Relaxed crystal structures

Zr2Ti3Ge4 (P21/c), relaxed in r2SCAN:
{"group": "P2_1/c", "cell": {"a": 6.944, "b": 6.932, "c": 6.779, "beta": 109.82}, "sites": [["Zr", "4e", 0.3108, 0.1724, 0.4412], ["Ti", "2a", 0, 0, 0], ["Ti", "4e", 0.2494, 0.6729, 0.2548], ["Ge", "4e", 0.0067, 0.1319, 0.6358], ["Ge", "4e", 0.4189, 0.5386, 0.6505]]}

Zr2Ti3Ge4 (Pnma), relaxed in r2SCAN:
{"group": "Pnma", "cell": {"a": 6.797, "b": 13.067, "c": 6.913}, "sites": [["Zr", "8d", 0.992, 0.0948, 0.8252], ["Ti", "4c", 0.3293, 0.25, 0.0034], ["Ti", "8d", 0.1558, 0.1256, 0.3331], ["Ge", "4c", 0.958, 0.25, 0.1233], ["Ge", "4c", 0.1893, 0.25, 0.6413], ["Ge", "8d", 0.1823, 0.9592, 0.5419]]}

Tb2NiGa4Ge2 (I4/mmm), relaxed in r2SCAN:
{"group": "I4/mmm", "cell": {"a": 4.19, "c": 19.029}, "sites": [["Tb", "4e", 0, 0, 0.1808], ["Ni", "2a", 0, 0, 0], ["Ga", "8g", 0, 0.5, 0.0673], ["Ge", "4e", 0, 0, 0.3341]]}

TiGe (Pnma), relaxed in r2SCAN:
{"group": "Pnma", "cell": {"a": 6.689, "b": 3.732, "c": 5.108}, "sites": [["Ti", "4c", 0.1772, 0.25, 0.1341], ["Ge", "4c", 0.0503, 0.25, 0.6594]]}

TiGe (Pnma), relaxed in PBEsol:
{"group": "Pnma", "cell": {"a": 6.613, "b": 3.721, "c": 5.076}, "sites": [["Ti", "4c", 0.1774, 0.25, 0.1348], ["Ge", "4c", 0.0497, 0.25, 0.6602]]}

Sc4GeS2 (I41/amd), relaxed in r2SCAN:
{"group": "I4_1/amd", "origin": 2, "cell": {"a": 8.253, "c": 8.11}, "sites": [["Sc", "16h", 0, 0.0633, 0.1934], ["Ge", "4a", 0, 0.75, 0.125], ["S", "8d", 0, 0, 0.5]]}

Sc4GeTe2 (I-42d), relaxed in r2SCAN:
{"group": "I-42d", "cell": {"a": 8.453, "c": 8.712}, "sites": [["Sc", "16e", 0.9272, 0.1899, 0.2909], ["Ge", "4a", 0, 0, 0], ["Te", "8d", 0.6122, 0.25, 0.125]]}

Zr5Ge4 (Pnma), relaxed in r2SCAN:
{"group": "Pnma", "cell": {"a": 7.091, "b": 13.631, "c": 7.211}, "sites": [["Zr", "8d", 0.9893, 0.0967, 0.8226], ["Zr", "4c", 0.3197, 0.25, -0.0029], ["Zr", "8d", 0.146, 0.123, 0.3329], ["Ge", "4c", 0.9462, 0.25, 0.114], ["Ge", "4c", 0.1847, 0.25, 0.642], ["Ge", "8d", 0.1971, 0.9595, 0.5353]]}
